Relaxed point defects in K2SnP2 (Ibam)

Each is one defect in a periodic cell, named by the atoms that it adds and removes. Nearby atoms may have rearranged, and its site needn't be the most stable one. Unless it was free, the lattice is the bulk crystal's, which may come from another functional.

S in place of one P atom (K20P19SSn10, charge -1), relaxed in r2SCAN+rVV10:
50
Lattice="3.5375 -6.5359 10.0077 3.5375 6.5359 10.0077 -10.6126 -6.5359 3.3359" pbc="T T T"
Sn 0.139 0.381 1.817
K -2.362 -1.922 3.226
K -5.98 -4.593 3.257
Sn -0.072 -0.054 5.083
K -4.606 -1.893 6.624
P -4.86 -5.16 6.673
K -1.126 -4.621 6.664
P 1.366 1.305 6.719
P -9.362 -7.963 6.803
P -1.341 -1.401 6.84
K -8.075 -4.663 6.965
Sn -3.548 -6.53 8.343
Sn 0.066 -0.032 8.406
P -5.805 -1.431 9.905
K -8.172 -8.549 9.991
P -4.863 -7.91 9.987
P -2.212 -5.159 10.004
P -1.195 1.422 10.044
K 2.447 2.005 10.024
K -5.974 -4.653 10.098
K 1.059 -4.656 10.102
K -2.492 -1.868 10.062
P 1.399 -1.384 10.089
P 2.391 5.353 10.07
Sn -3.533 -6.554 11.657
Sn 0.043 -0.006 11.716
S -5.363 -11.514 12.448
K -5.941 -8.587 13.309
P -2.19 -7.89 13.32
P -4.867 -5.156 13.305
K 4.61 1.892 13.348
K -1.196 -4.568 13.402
K 2.424 -2.035 13.39
P -1.395 -1.318 13.351
P 1.361 1.33 13.398
K -4.763 -1.766 13.481
P 1.912 -5.282 13.625
Sn -3.577 -6.56 14.966
Sn -0.019 -0.019 15.028
P -4.901 -7.956 16.603
P -2.285 -5.178 16.634
P 5.615 1.265 16.609
K 1.071 -4.672 16.697
K 4.606 -1.971 16.723
K -2.516 -1.898 16.712
P 1.289 -1.4 16.701
Sn -3.605 -6.581 18.291
K -0.918 -4.625 19.619
K 2.562 -1.83 20.002
Sn -3.504 -6.499 21.573

S in place of one P atom (K20P19SSn10, atomic moments summing to 0.6 μB), relaxed in r2SCAN+rVV10:
50
Lattice="3.5375 -6.5359 10.0077 3.5375 6.5359 10.0077 -10.6126 -6.5359 3.3359" pbc="T T T"
Sn 0.019 0.005 1.755
K -5.986 -4.618 3.26
K -2.484 -1.919 3.414
Sn 0.011 0.002 5.034
P -4.872 -5.156 6.679
K -8.145 -4.646 6.689
K -1.078 -4.617 6.683
K -4.62 -1.902 6.678
P -1.334 -1.362 6.691
P 1.359 1.349 6.699
P -9.251 -7.956 6.772
Sn -3.534 -6.519 8.342
Sn 0.019 -0.016 8.352
K -8.144 -8.467 10.013
P -4.855 -7.892 10.004
P -2.19 -5.173 10.016
K -5.985 -4.62 10.028
K -2.44 -1.916 10.033
P -5.72 -1.357 9.984
P 1.342 -1.385 10.026
P -1.296 1.365 10.012
K 2.448 1.921 10.001
P 2.254 5.188 9.999
K 1.083 -4.66 10.073
Sn -3.529 -6.536 11.677
Sn 0.013 -0.005 11.684
S -5.576 -11.638 12.974
K -5.966 -8.501 13.293
P -4.877 -5.174 13.339
P -1.358 -1.34 13.348
K 4.605 1.904 13.346
P -2.226 -7.91 13.353
P 2.124 -5.185 13.441
K -1.119 -4.6 13.392
K -4.659 -1.879 13.402
K 2.427 -1.927 13.355
P 1.329 1.367 13.351
Sn -3.562 -6.544 15.008
Sn -0.016 0.015 15.015
K 4.586 -1.943 16.621
P -4.884 -7.908 16.685
P -2.22 -5.176 16.663
K 1.085 -4.624 16.701
K -2.438 -1.918 16.717
P 1.316 -1.352 16.677
P 5.734 1.348 16.684
Sn -3.54 -6.534 18.334
K -1.042 -4.615 19.928
K 2.487 -1.901 19.994
Sn -3.553 -6.577 21.629

S in place of one P atom (K48P47SSn24, charge +1), relaxed in r2SCAN+rVV10:
120
Lattice="10.6126 -6.5359 -10.0077 -10.6126 -6.5359 -10.0077 7.075 13.0719 -6.6718" pbc="T T T"
Sn 7.035 -0.065 -24.959
P 5.794 1.405 -23.391
K 9.585 1.945 -23.263
K 4.569 -1.944 -23.225
Sn 3.532 -6.54 -21.676
Sn 7.11 0.033 -21.681
P 5.769 -1.346 -20.056
K 1.111 -8.5 -19.993
P 2.2 -5.178 -20.012
K 5.988 -4.63 -20.008
K 2.44 -1.925 -19.982
P 1.338 1.357 -20.003
P 8.427 1.38 -20.015
K 4.604 1.928 -19.97
K 11.724 1.91 -19.968
Sn 7.083 0.007 -18.355
Sn 3.529 -6.533 -18.343
Sn 0.003 0.002 -18.333
K -1.08 -8.397 -16.658
P 2.195 -7.891 -16.681
P -2.217 -5.163 -16.676
P 4.865 -5.174 -16.678
K 1.071 -4.605 -16.687
K 8.14 -4.617 -16.713
K -2.448 -1.912 -16.662
K 4.613 -1.912 -16.656
P 1.334 -1.354 -16.662
P 8.407 -1.362 -16.699
P -1.328 1.364 -16.666
P 5.742 1.362 -16.698
P 12.84 1.368 -16.67
K 2.45 1.918 -16.665
K 9.54 1.921 -16.659
K -1.054 4.601 -16.674
K 5.998 4.63 -16.661
K 13.043 4.63 -16.664
P 2.195 5.195 -16.664
P 9.287 5.177 -16.673
P 16.385 5.177 -16.667
Sn -3.543 -6.524 -15.005
Sn 3.528 -6.534 -15.01
Sn 0 0.004 -14.994
Sn 7.075 0.002 -15.025
Sn 3.544 6.548 -15.001
Sn 10.61 6.545 -15.003
K 9.536 -1.871 -13.355
P 5.759 -1.367 -13.353
P 8.4 1.37 -13.359
P -2.142 5.216 -13.368
K 6.007 8.445 -13.355
K -5.943 -8.467 -13.339
K 1.074 -8.429 -13.322
P -2.216 -7.892 -13.337
P 4.851 -7.902 -13.345
P -4.871 -5.169 -13.331
P 2.209 -5.163 -13.341
P 9.318 -5.146 -13.294
K -1.078 -4.619 -13.338
K 5.971 -4.619 -13.343
K -4.613 -1.92 -13.331
K 2.459 -1.905 -13.335
P -1.33 -1.356 -13.322
P 12.81 -1.357 -13.333
P -5.734 1.353 -13.328
P 1.328 1.366 -13.323
K -2.447 1.925 -13.338
K 4.63 1.911 -13.34
K 11.69 1.918 -13.336
K 1.142 4.618 -13.327
K 8.158 4.63 -13.334
P 4.866 5.174 -13.339
P 11.945 5.179 -13.342
P 2.235 7.921 -13.327
P 9.29 7.905 -13.327
K 13.059 8.458 -13.337
Sn -3.539 -6.528 -11.665
Sn 3.534 -6.531 -11.673
Sn 0 0.004 -11.657
Sn 7.09 -0.006 -11.683
Sn 3.554 6.544 -11.662
Sn 10.622 6.535 -11.664
S -9.283 -5.248 -10.008
P -2.206 -5.165 -10
P 4.853 -5.16 -10.004
K -5.994 -4.631 -9.995
K 1.082 -4.619 -10.014
K 8.105 -4.617 -10.01
K -2.462 -1.911 -10.013
K 4.619 -1.898 -10.014
P -5.773 -1.385 -9.999
P 1.327 -1.359 -9.983
P 8.432 -1.366 -10.013
P 5.761 1.348 -10.012
P -1.336 1.364 -9.983
K 2.476 1.915 -10.021
K 9.533 1.914 -10.008
K -1.049 4.621 -9.969
K 6.004 4.606 -9.997
P 2.226 5.174 -9.996
P 9.292 5.172 -9.997
P 4.892 7.894 -9.991
K 8.172 8.45 -10.008
Sn 0.005 0.011 -8.325
Sn 7.09 -0.009 -8.342
Sn 3.555 6.531 -8.327
K -4.631 -1.898 -6.693
K 2.486 -1.917 -6.713
P 5.758 -1.363 -6.67
P 1.345 1.382 -6.66
K 4.65 1.923 -6.698
K 1.088 4.638 -6.67
P 4.875 5.169 -6.654
K 6.007 8.423 -6.669
P -1.31 -1.347 -6.627
Sn 0.03 0.025 -4.998
Sn 3.543 6.534 -4.99
K -2.525 -1.942 -3.465
K 2.489 1.943 -3.405
P 1.386 -1.332 -3.307
Sn -0.048 -0.077 -1.718

S in place of one P atom (K20P19SSn10, charge +1), relaxed in HSE06:
50
Lattice="3.5375 -6.5359 10.0077 3.5375 6.5359 10.0077 -10.6126 -6.5359 3.3359" pbc="T T T"
Sn -0.036 -0.051 1.712
K -6.02 -4.629 3.358
K -2.522 -1.935 3.424
Sn 0.041 0.036 4.991
P -9.215 -7.833 6.632
P -1.29 -1.339 6.615
P -4.842 -5.162 6.675
K -1.091 -4.612 6.663
K -4.589 -1.908 6.665
P 1.364 1.361 6.664
K -8.083 -4.586 6.783
Sn -3.539 -6.538 8.34
Sn 0.019 -0.001 8.319
K -8.114 -8.434 10.02
P -4.851 -7.903 10.013
P -2.224 -5.19 10.02
K 1.006 -4.619 10.004
K -2.431 -1.932 10.01
P 1.321 -1.364 9.995
P -5.705 -1.318 10.027
P -1.314 1.353 9.973
K 2.47 1.895 10.015
P 2.236 5.181 10.019
K -5.963 -4.606 10.058
Sn -3.537 -6.555 11.686
Sn -0.008 0.009 11.658
S -5.779 -11.788 13.32
P 2.264 -5.135 13.3
K -1.077 -4.598 13.339
K -4.597 -1.962 13.342
K 2.455 -1.868 13.31
P -1.352 -1.322 13.329
P 1.317 1.361 13.326
K 4.601 1.948 13.316
K -5.996 -8.489 13.353
P -2.235 -7.914 13.366
P -4.874 -5.209 13.355
Sn -3.541 -6.537 15.024
Sn -0.006 0.013 15.002
K 4.528 -1.941 16.558
P -4.864 -7.872 16.717
P -2.208 -5.175 16.683
K 1.067 -4.618 16.708
K -2.417 -1.925 16.672
P 1.302 -1.359 16.664
P 5.764 1.369 16.718
Sn -3.522 -6.512 18.35
K -1.038 -4.606 19.976
K 2.461 -1.928 20.005
Sn -3.598 -6.614 21.628

S in place of one P atom (K20P19SSn10, atomic moments summing to 0.6 μB), relaxed in HSE06:
50
Lattice="3.5375 -6.5359 10.0077 3.5375 6.5359 10.0077 -10.6126 -6.5359 3.3359" pbc="T T T"
Sn 0.016 0.012 1.724
K -5.984 -4.603 3.416
K -2.489 -1.919 3.377
Sn 0.012 0.018 5.024
K -1.115 -4.609 6.635
P -9.27 -7.867 6.693
P -4.825 -5.188 6.68
K -4.617 -1.91 6.672
P -1.319 -1.348 6.668
P 1.347 1.355 6.69
K -8.091 -4.576 6.768
Sn -3.523 -6.566 8.333
Sn 0.015 -0.011 8.34
P -5.766 -1.406 9.9
K -8.142 -8.478 9.985
P -4.852 -7.919 10.002
P -2.201 -5.21 9.998
K -5.984 -4.64 10.025
K 1.052 -4.644 9.95
K -2.475 -1.946 9.979
P 1.326 -1.364 10.012
P -1.315 1.347 9.996
K 2.47 1.932 10.015
P 2.29 5.227 10.024
Sn -3.536 -6.553 11.666
Sn -0.016 -0.008 11.672
P -2.221 -7.891 13.342
P -4.859 -5.177 13.317
K -1.08 -4.605 13.327
K -4.653 -1.876 13.296
K 2.466 -1.912 13.309
P -1.356 -1.348 13.335
P 1.303 1.351 13.333
K 4.584 1.939 13.329
K -5.975 -8.498 13.382
P 2.21 -5.177 13.357
S -5.548 -11.616 13.735
Sn -3.541 -6.517 14.996
Sn -0.003 -0.018 15.003
P -2.205 -5.163 16.649
K 4.589 -1.927 16.593
P 5.644 1.338 16.594
P -4.884 -7.857 16.656
K 1.066 -4.628 16.69
K -2.471 -1.917 16.653
P 1.321 -1.379 16.659
Sn -3.549 -6.507 18.308
K -1.043 -4.644 19.991
K 2.517 -1.919 20.016
Sn -3.519 -6.504 21.593

S in place of one P atom (K20P19SSn10, charge -1), relaxed in HSE06:
50
Lattice="3.5375 -6.5359 10.0077 3.5375 6.5359 10.0077 -10.6126 -6.5359 3.3359" pbc="T T T"
Sn 0.141 0.391 1.824
K -2.371 -1.921 3.222
K -5.996 -4.587 3.258
Sn -0.076 -0.056 5.095
K -4.59 -1.899 6.619
P -4.853 -5.169 6.673
K -1.107 -4.617 6.665
P 1.359 1.299 6.719
P -9.382 -7.947 6.799
P -1.331 -1.396 6.854
K -8.059 -4.658 6.962
Sn -3.547 -6.529 8.341
Sn 0.074 -0.034 8.412
P -5.83 -1.441 9.893
K -8.16 -8.555 9.981
P -4.86 -7.894 9.983
P -2.221 -5.168 10.003
P -1.182 1.414 10.046
K 2.464 2.015 10.018
K -5.989 -4.651 10.104
K 1.035 -4.651 10.096
K -2.517 -1.873 10.066
P 1.397 -1.376 10.096
P 2.411 5.378 10.073
Sn -3.534 -6.553 11.655
Sn 0.044 -0.009 11.72
S -5.364 -11.522 12.445
K -5.951 -8.601 13.31
P -2.202 -7.88 13.32
P -4.857 -5.167 13.307
K 4.598 1.902 13.349
K -1.176 -4.565 13.409
K 2.436 -2.052 13.388
P -1.386 -1.312 13.354
P 1.354 1.322 13.401
K -4.75 -1.772 13.481
P 1.922 -5.299 13.622
Sn -3.576 -6.559 14.97
Sn -0.02 -0.021 15.029
P -4.9 -7.951 16.598
P -2.29 -5.184 16.643
P 5.623 1.25 16.605
K 1.06 -4.666 16.673
K 4.593 -1.974 16.724
K -2.544 -1.898 16.714
P 1.283 -1.392 16.7
Sn -3.61 -6.587 18.284
K -0.912 -4.617 19.637
K 2.581 -1.831 20
Sn -3.49 -6.495 21.565

One interstitial H atom (HK20P20Sn10, charge +1), loosely relaxed in r2SCAN+rVV10:
51
Lattice="3.5375 -6.5359 10.0077 3.5375 6.5359 10.0077 -10.6126 -6.5359 3.3359" pbc="T T T"
Sn -0.01 -0.046 1.733
K -5.821 -4.465 3.33
K -2.446 -1.919 3.436
Sn 0.032 0.032 5.019
P -1.314 -1.353 6.641
P -9.237 -7.88 6.675
P -4.861 -5.146 6.693
K -1.119 -4.617 6.662
K -4.614 -1.886 6.713
P 1.356 1.36 6.7
K -8.113 -4.593 6.774
Sn 0.008 -0.024 8.345
Sn -3.55 -6.532 8.355
K -8.133 -8.445 10.01
P -4.85 -7.917 10.034
P -2.249 -5.151 10.03
K 0.964 -4.683 10.003
K -5.975 -4.624 10.049
K -2.448 -1.909 10.021
P 1.291 -1.42 10.029
P -5.708 -1.338 10.014
P -1.308 1.367 9.994
K 2.385 1.895 10.038
P 2.251 5.173 10.03
Sn -3.536 -6.541 11.699
Sn -0.04 -0.023 11.682
K -6.013 -8.412 13.347
P 2.247 -5.139 13.325
K 2.454 -1.87 13.339
P 1.294 1.351 13.339
K 4.585 1.914 13.337
P -5.676 -11.709 13.35
P -2.136 -7.81 13.378
P -4.958 -5.269 13.369
K -1.075 -4.561 13.364
K -4.687 -2.119 13.361
P -1.459 -1.287 13.359
H -4.558 0.516 13.363
Sn -3.538 -6.524 15.038
Sn -0.037 0.004 15.022
K 4.572 -1.927 16.609
P -4.867 -7.879 16.722
P -2.225 -5.138 16.702
K 1.089 -4.621 16.696
K -2.438 -1.894 16.688
P 1.303 -1.361 16.678
P 5.739 1.37 16.747
Sn -3.543 -6.499 18.365
K -1.036 -4.611 19.924
K 2.455 -1.903 20.004
Sn -3.553 -6.597 21.646

One interstitial H atom (HK20P20Sn10, charge -1), loosely relaxed in r2SCAN+rVV10:
51
Lattice="3.5375 -6.5359 10.0077 3.5375 6.5359 10.0077 -10.6126 -6.5359 3.3359" pbc="T T T"
Sn 0.001 0 1.603
K -2.452 -2.114 3.249
K -6.131 -4.683 3.597
Sn 0.021 -0.106 4.922
P -1.191 -1.687 6.39
P -9.16 -7.844 6.519
P 1.241 1.313 6.611
P -4.866 -5.172 6.663
K -1.027 -4.786 6.68
K -4.467 -1.907 6.67
K -8.175 -4.642 6.752
K 2.338 -1.904 6.775
Sn -0.35 -0.025 8.27
Sn -3.601 -6.508 8.375
K 2.329 1.864 9.816
P 2.279 5.148 9.903
K -0.981 -8.168 9.969
P -4.995 -7.812 10.032
P -2.268 -5.127 10.033
K -6.052 -4.556 10.013
K 1.111 -4.577 10
P -5.602 -1.286 9.992
P 1.195 -1.332 9.973
K -2.362 -1.905 10.176
P -1.176 1.921 10.587
Sn -3.587 -6.531 11.695
Sn 0.076 0.061 11.74
H -0.976 2.748 11.744
P -5.825 -11.598 13.308
P -2.234 -7.916 13.326
P 2.149 -5.281 13.288
K -1.097 -4.644 13.329
K 2.483 -2.018 13.267
K -6.092 -8.361 13.351
P -4.9 -5.173 13.378
K -4.64 -1.914 13.351
P -1.311 -1.365 13.374
K 4.696 1.97 13.355
P 1.559 1.171 13.46
Sn -3.516 -6.552 15.007
Sn 0.042 -0.052 15.05
K 1.151 -4.624 16.514
P -2.127 -5.191 16.637
K 4.628 -1.929 16.625
P 5.779 1.35 16.612
P -4.805 -7.923 16.693
K -2.42 -1.943 16.703
P 1.286 -1.41 16.792
Sn -3.448 -6.534 18.32
K -0.934 -4.527 20.046
Sn -3.49 -6.495 21.626

One interstitial H atom (HK20P20Sn10, atomic moments summing to 0.5 μB), loosely relaxed in r2SCAN+rVV10:
51
Lattice="3.5375 -6.5359 10.0077 3.5375 6.5359 10.0077 -10.6126 -6.5359 3.3359" pbc="T T T"
Sn 0.024 -0.066 1.703
K -5.897 -4.516 3.29
K -2.418 -1.916 3.358
Sn 0.077 -0.01 4.997
K -1.066 -4.636 6.635
P -1.29 -1.379 6.634
P -9.166 -7.916 6.708
P -4.839 -5.159 6.672
K -8.124 -4.599 6.687
K -4.581 -1.903 6.662
P 1.415 1.314 6.682
Sn -3.502 -6.539 8.322
Sn 0.054 -0.052 8.321
K -8.094 -8.504 9.996
P -4.791 -7.912 10.021
P -2.164 -5.162 9.974
K 1.055 -4.719 10.013
K -5.942 -4.643 9.993
K -2.43 -1.922 9.982
P -5.705 -1.393 9.952
P 1.357 -1.426 10.017
P -1.282 1.336 9.968
K 2.457 1.897 9.975
P 2.194 5.103 9.994
Sn -3.463 -6.511 11.662
Sn 0.011 -0.022 11.655
P -5.638 -11.603 13.243
H -6.721 -10.722 13.297
K -5.929 -8.275 13.341
P -2.121 -7.829 13.346
P -4.817 -5.143 13.321
K 2.477 -1.894 13.326
P -1.405 -1.304 13.322
P 1.33 1.356 13.319
K 4.632 1.93 13.334
P 2.275 -5.143 13.373
K -1.019 -4.561 13.364
K -4.661 -1.933 13.355
Sn -3.481 -6.488 15.006
Sn -0.012 0.006 14.99
P -4.85 -7.862 16.644
K 4.608 -1.98 16.583
P 1.326 -1.377 16.635
P -2.154 -5.155 16.693
K 1.141 -4.644 16.684
K -2.401 -1.912 16.682
P 5.741 1.314 16.682
Sn -3.511 -6.531 18.329
K -1.038 -4.636 19.956
K 2.49 -1.934 19.979
Sn -3.563 -6.653 21.63

One interstitial B atom (BK20P20Sn10, charge +1), loosely relaxed in r2SCAN+rVV10:
51
Lattice="3.5375 -6.5359 10.0077 3.5375 6.5359 10.0077 -10.6126 -6.5359 3.3359" pbc="T T T"
Sn 0.2 0.027 1.634
K -5.841 -4.271 3.189
K -2.105 -1.925 3.315
Sn 0.095 0.172 5.002
K -7.857 -4.756 6.415
P -1.258 -1.352 6.546
K -4.454 -1.72 6.582
P -9.198 -7.839 6.735
K -1.008 -4.628 6.707
K 2.203 -1.996 6.714
P -4.529 -4.922 6.84
P 1.193 1.475 6.859
Sn -3.452 -6.568 8.425
Sn -0.14 -0.048 8.381
K -6.318 -4.387 9.63
P -5.418 -7.618 9.666
K -2.385 -2.252 9.948
P -5.508 -1.285 9.903
K 1.319 -4.765 9.965
K 2.234 1.807 10.042
P 2.514 5.066 9.994
P 1.023 -1.544 10.071
P -1.528 1.235 10.057
P -1.703 -5.766 10.174
Sn -4.423 -6.717 11.667
B -2.212 -6.664 11.721
Sn -0.164 -0.069 11.744
P 2.484 -4.982 13.234
P -5.554 -11.741 13.254
P -1.586 -7.357 13.325
K -4.678 -2.171 13.338
P 1.307 1.334 13.299
K -0.75 -4.292 13.428
K 4.68 1.925 13.408
P -1.551 -1.149 13.534
P -5.361 -5.536 13.557
K 2.55 -1.754 13.578
K -6.434 -8.722 13.929
Sn -3.473 -6.561 14.933
Sn 0.001 0.109 15.082
P -4.64 -8.045 16.646
P -2.289 -5.061 16.574
K 4.666 -1.855 16.584
K -2.455 -1.832 16.598
K 1.032 -4.667 16.744
P 1.31 -1.391 16.692
P 5.823 1.267 16.66
Sn -3.422 -6.546 18.288
K 2.834 -2.21 19.702
K -1.19 -4.405 20.017
Sn -3.347 -6.599 21.622

One interstitial B atom (BK20P20Sn10, atomic moments summing to 0.5 μB), loosely relaxed in r2SCAN+rVV10:
51
Lattice="3.5375 -6.5359 10.0077 3.5375 6.5359 10.0077 -10.6126 -6.5359 3.3359" pbc="T T T"
Sn 0.1 0.008 1.701
K -5.962 -4.308 3.268
K -2.197 -1.96 3.336
Sn 0.05 0.071 5.036
P -4.818 -5.02 6.65
K -0.983 -4.58 6.562
P -1.337 -1.324 6.622
P -9.225 -7.873 6.747
K -8.053 -4.613 6.816
P 1.366 1.363 6.777
K -4.539 -1.825 6.879
Sn -3.528 -6.488 8.277
Sn -0.058 -0.022 8.356
P -2.092 -4.936 9.69
P -4.892 -7.91 9.777
P 1.151 -1.456 10.044
P -5.744 -1.421 9.999
P -1.424 1.335 9.995
K 2.521 1.767 10.013
K -8.117 -8.442 10.123
K 1.101 -4.771 10.105
K -2.502 -1.811 10.144
P 2.377 5.07 10.054
K -5.797 -4.738 10.239
B -1.746 -6.164 10.943
Sn -0.063 0.033 11.676
Sn -3.964 -7.649 12.106
P -1.362 -7.327 12.196
P -4.824 -5.461 13.288
P 2.281 -5.12 13.34
P 1.354 1.375 13.281
K 4.667 1.927 13.302
P -5.644 -11.751 13.36
K -4.672 -2.063 13.42
P -1.458 -1.197 13.382
K -1.298 -4.433 13.545
K 2.296 -1.895 13.559
K -6.422 -8.703 14.057
Sn -0.042 0.134 14.983
Sn -3.573 -6.697 15.099
K 4.733 -1.944 16.616
P 1.313 -1.3 16.586
P -2.289 -5.139 16.701
K 1.016 -4.626 16.691
K -2.441 -1.855 16.685
P 5.8 1.358 16.772
P -5.007 -7.881 16.854
Sn -3.54 -6.523 18.406
K 2.707 -2.149 19.415
K -1.139 -4.564 20.083
Sn -3.456 -6.587 21.728

One interstitial B atom (BK48P48Sn24, charge +3), relaxed in r2SCAN+rVV10:
121
Lattice="10.6126 -6.5359 -10.0077 -10.6126 -6.5359 -10.0077 7.075 13.0719 -6.6718" pbc="T T T"
Sn 7.064 0.03 -25.067
K 4.709 -1.935 -23.527
P 5.735 1.345 -23.36
K 9.515 1.941 -23.371
Sn 7.092 -0.026 -21.721
Sn 3.489 -6.549 -21.642
K 2.698 -2.202 -20.4
P 8.407 1.373 -20.065
K 11.658 1.924 -20.066
K 1.016 -8.453 -20.001
P 2.116 -5.257 -19.956
P 5.806 -1.389 -20.018
K 4.829 1.977 -20.02
K 5.98 -4.67 -19.923
P 1.579 1.156 -19.7
Sn -0.457 -0.005 -18.354
B 1.953 0.028 -18.367
Sn 7.131 0.014 -18.367
Sn 3.509 -6.569 -18.301
P 1.617 -1.104 -17.028
K 13.088 4.609 -16.789
K 5.973 4.704 -16.758
K -1.082 -8.468 -16.689
P -2.129 -5.198 -16.706
K 1.141 -4.61 -16.677
K 4.844 -1.958 -16.74
P 8.408 -1.359 -16.674
P -1.502 1.395 -16.666
P 5.812 1.41 -16.707
K 9.533 1.953 -16.717
K -1.116 4.689 -16.684
P 16.371 5.166 -16.731
P 2.101 5.327 -16.73
P 2.185 -7.892 -16.611
P 4.84 -5.174 -16.646
K 8.187 -4.63 -16.643
P 12.795 1.371 -16.64
P 9.268 5.247 -16.591
K -2.709 -2.035 -16.438
K 2.7 2.256 -16.329
Sn -3.504 -6.501 -15.022
Sn 3.524 -6.529 -14.965
Sn 7.099 0.036 -15.013
Sn -0.033 0.279 -14.973
Sn 3.48 6.607 -15.038
Sn 10.66 6.57 -14.989
K 8.008 4.577 -13.561
P -1.167 -1.375 -13.544
K 13.136 8.474 -13.451
K 1.08 -8.441 -13.367
P 9.286 -5.216 -13.419
P -4.832 -5.088 -13.4
K 6.002 -4.604 -13.381
P 5.747 -1.34 -13.372
P 1.378 1.466 -13.366
K 11.638 1.812 -13.396
P -2.219 5.168 -13.414
P 4.795 5.191 -13.399
K 5.965 8.424 -13.416
K -5.925 -8.409 -13.348
P -2.236 -7.877 -13.322
P 4.835 -7.887 -13.276
P 2.204 -5.142 -13.296
K -1.064 -4.66 -13.331
K 2.524 -1.912 -13.308
K 9.519 -1.941 -13.344
P 12.808 -1.392 -13.309
P -5.806 1.365 -13.303
P 8.394 1.382 -13.313
K 1.034 4.754 -13.301
P 11.989 5.091 -13.341
P 2.198 7.97 -13.345
K -4.653 -1.868 -13.217
K -2.609 1.967 -13.158
K 4.715 1.95 -13.21
P 9.418 7.914 -13.17
Sn -3.559 -6.445 -11.698
Sn 0.062 -0.034 -11.718
Sn 7.073 -0.016 -11.67
Sn 10.575 6.276 -11.736
Sn 3.501 6.567 -11.697
Sn 3.537 -6.494 -11.634
K 7.915 8.556 -10.227
P -9.324 -5.144 -10.064
K 1.062 -4.586 -10.097
K 8.184 -4.638 -10.078
P 1.397 -1.356 -10.076
P -1.333 1.295 -10.121
P 4.9 -5.156 -9.951
P -2.197 -5.14 -10.017
K -6.069 -4.564 -10.012
K 4.674 -1.909 -10.018
P 8.362 -1.405 -10.009
P -5.75 -1.342 -9.973
P 5.76 1.367 -9.995
K 9.5 1.853 -10.019
K -1.087 4.594 -9.991
K 5.831 4.606 -9.994
P 9.122 5.135 -10.044
P 2.178 5.182 -10.039
P 4.787 7.922 -9.998
K -2.514 -1.924 -9.888
K 2.482 1.944 -9.914
Sn 0.011 -0.025 -8.4
Sn 7.086 -0.006 -8.337
Sn 3.458 6.545 -8.336
K 2.496 -1.866 -6.72
P -1.289 -1.411 -6.742
P 1.305 1.362 -6.745
K 4.592 1.885 -6.66
P 4.775 5.148 -6.683
K 5.829 8.468 -6.684
K -4.611 -1.882 -6.646
P 5.76 -1.349 -6.647
K 1.06 4.622 -6.637
Sn 0.021 -0.032 -5.061
Sn 3.502 6.509 -4.977
K -2.503 -1.887 -3.36
P 1.391 -1.35 -3.385
K 2.468 1.914 -3.368
Sn 0.007 -0.01 -1.724
